Relaxed surfaces of GaCdSbTe (Pca21)

Miller indices refer to the conventional cell with roughly a = 7.7 Å, b = 8.9 Å, c = 7.3 Å. A slab's termination, or an adsorbate's site, needn't be the most stable one. Unless it was free, the lattice is the bulk crystal's, which may come from another functional.

A (010) slab (8 Cd, 8 Ga, 8 Sb and 8 Te atoms), relaxed in r2SCAN+rVV10:
32
Lattice="7.2736 0 0 0 7.6758 0 0 0 29.8871" pbc="T T F"
Te 2.907 0.376 6.993
Te 6.544 3.462 6.993
Cd 0.27 0.954 7.704
Cd 3.907 2.884 7.704
Ga 7.172 4.455 9.382
Sb 2.569 4.583 9.433
Sb 6.205 6.93 9.433
Ga 3.535 7.059 9.382
Sb 2.571 0.722 11.453
Ga 7.18 0.654 11.45
Sb 6.208 3.116 11.453
Ga 3.543 3.184 11.45
Cd 7.27 4.483 13.622
Cd 3.633 7.031 13.622
Te 2.824 4.317 13.757
Te 6.461 7.196 13.757
Te 2.824 0.479 16.13
Te 6.461 3.358 16.13
Cd 7.27 0.645 16.265
Cd 3.633 3.193 16.265
Ga 7.18 4.491 18.437
Sb 2.571 4.56 18.435
Ga 3.543 7.022 18.437
Sb 6.208 6.953 18.435
Ga 7.172 0.617 20.505
Sb 2.569 0.745 20.454
Sb 6.205 3.092 20.454
Ga 3.535 3.221 20.505
Cd 0.27 4.791 22.183
Cd 3.907 6.722 22.183
Te 2.907 4.214 22.894
Te 6.544 7.3 22.894

A (100) slab (8 Cd, 8 Ga, 8 Sb and 8 Te atoms), relaxed in r2SCAN+rVV10:
32
Lattice="7.2736 0 0 0 8.9723 0 0 0 27.3448" pbc="T T F"
Sb 6.353 1.002 6.873
Te 6.642 5.732 7.187
Ga 4.018 1.011 7.895
Cd 4.017 5.756 7.924
Cd 7.077 3.196 8.44
Te 2.753 3.268 8.377
Ga 7.094 8.022 8.496
Sb 2.537 7.966 8.679
Sb 6.213 7.921 11
Cd 3.591 3.204 11.127
Ga 3.557 8.004 11.135
Te 6.432 3.262 11.219
Te 2.812 5.695 12.265
Ga 7.169 0.969 12.384
Cd 7.25 5.739 12.357
Sb 2.549 1.035 12.51
Sb 6.186 1.035 14.835
Ga 3.532 0.969 14.961
Cd 3.613 5.739 14.988
Te 6.449 5.695 15.08
Te 2.795 3.262 16.126
Cd 7.228 3.204 16.218
Ga 7.194 8.004 16.21
Sb 2.576 7.921 16.345
Sb 6.174 7.966 18.666
Ga 3.457 8.022 18.849
Cd 3.44 3.196 18.905
Te 6.39 3.268 18.967
Ga 0.381 1.011 19.45
Cd 0.381 5.756 19.421
Te 3.005 5.732 20.157
Sb 2.716 1.002 20.471

A (110) slab (8 Cd, 8 Ga, 8 Sb and 8 Te atoms), relaxed in r2SCAN+rVV10 with the first 13 atoms held:
32
Lattice="7.2736 0 0 0 11.8076 0 0 0 25.0081" pbc="T T F"
Sb 2.614 4.676 10.171
Cd 3.669 2.137 10.546
Te 6.499 2.194 10.706
Sb 2.614 8.742 11.744
Ga 7.235 8.654 11.743
Sb 6.251 6.227 11.985
Ga 3.598 6.316 11.985
Te 2.862 0.968 13.023
Cd 0.032 1.025 13.183
Ga 3.598 10.28 13.645
Sb 6.251 10.293 13.557
Te 2.862 5.315 14.354
Cd 0.032 5.464 14.436
Te 2.988 7.931 7.077
Sb 6.336 5.059 7.545
Cd 0.345 7.474 7.852
Te 3.076 0.493 8.301
Ga 3.99 5.872 8.277
Cd 0.567 0.238 9.258
Te 6.472 9.61 9.343
Cd 3.547 9.71 9.286
Ga 7.199 4.733 10.009
Cd 3.594 2.637 15.218
Te 6.466 2.836 15.208
Cd 4.036 7.34 15.924
Ga 7.147 9.565 15.942
Sb 2.57 9.675 16.012
Te 6.651 7.059 16.698
Ga 0.339 1.331 17.048
Ga 3.814 11.636 17.237
Sb 2.695 2.09 17.808
Sb 6.278 11.095 17.946

A (320) slab (20 Cd, 20 Ga, 20 Sb and 20 Te atoms), relaxed in r2SCAN+rVV10:
80
Lattice="7.2736 0 0 0 30.987 0 0 0 23.6409" pbc="T T F"
Sb 6.269 12.098 6.968
Te 2.907 30.461 6.96
Sb 6.27 4.099 7.144
Te 2.903 6.946 7.107
Te 6.509 20.051 7.217
Sb 2.61 22.878 7.169
Sb 2.559 14.826 7.328
Te 6.49 27.506 7.4
Cd 0.242 6.447 7.85
Ga 3.901 12.657 7.847
Cd 3.83 20.521 7.837
Ga 0.077 14.232 7.94
Ga 3.912 4.729 7.998
Ga 0.234 22.315 7.989
Cd 3.818 28.066 7.995
Cd 0.402 29.948 7.955
Cd 3.584 0.643 9.421
Te 2.775 10.843 9.389
Cd 7.186 11.136 9.431
Te 2.776 18.461 9.45
Ga 7.142 3.342 9.507
Sb 6.17 15.962 9.511
Cd 7.205 18.569 9.541
Ga 3.457 23.864 9.453
Cd 3.644 8.099 9.602
Ga 3.508 15.855 9.582
Sb 6.133 23.869 9.553
Te 6.428 0.728 9.729
Sb 2.548 3.24 9.676
Te 6.482 8.329 9.692
Sb 2.549 26.336 9.739
Ga 7.159 26.307 9.669
Sb 6.211 4.451 11.729
Cd 3.571 12.297 11.706
Ga 7.147 14.92 11.733
Te 2.758 22.526 11.691
Te 2.785 30.071 11.738
Ga 3.544 4.499 11.786
Sb 2.537 14.877 11.83
Cd 3.547 19.776 11.833
Cd 7.184 22.619 11.808
Sb 6.174 27.519 11.811
Ga 7.18 6.909 11.855
Sb 2.575 6.957 11.912
Te 6.422 12.324 11.903
Te 6.395 19.869 11.95
Ga 3.511 27.475 11.908
Cd 7.208 30.098 11.934
Te 2.845 3.079 13.949
Te 2.792 10.68 13.912
Sb 6.186 16.059 13.902
Cd 0.007 3.309 14.039
Sb 6.185 8.168 13.964
Ga 3.522 16.088 13.972
Ga 3.505 8.066 14.134
Sb 2.496 18.526 14.088
Cd 3.568 23.826 14.1
Sb 2.533 26.433 14.13
Ga 7.145 26.54 14.059
Cd 3.549 0.272 14.21
Cd 7.22 10.765 14.22
Ga 7.094 18.531 14.188
Te 6.413 23.934 14.191
Te 6.412 0.565 14.252
Ga 0.275 6.68 15.643
Cd 0.181 14.329 15.646
Cd 4.038 12.448 15.686
Ga 3.871 20.08 15.652
Ga 3.714 28.163 15.701
Cd 3.879 4.961 15.791
Cd 0.193 21.874 15.803
Ga 0.264 29.738 15.794
Te 2.854 14.889 16.241
Sb 6.196 27.569 16.313
Te 2.873 22.344 16.424
Te 6.54 4.462 16.534
Sb 2.633 7.309 16.497
Sb 6.247 19.517 16.472
Te 6.544 11.934 16.681
Sb 2.632 30.297 16.673
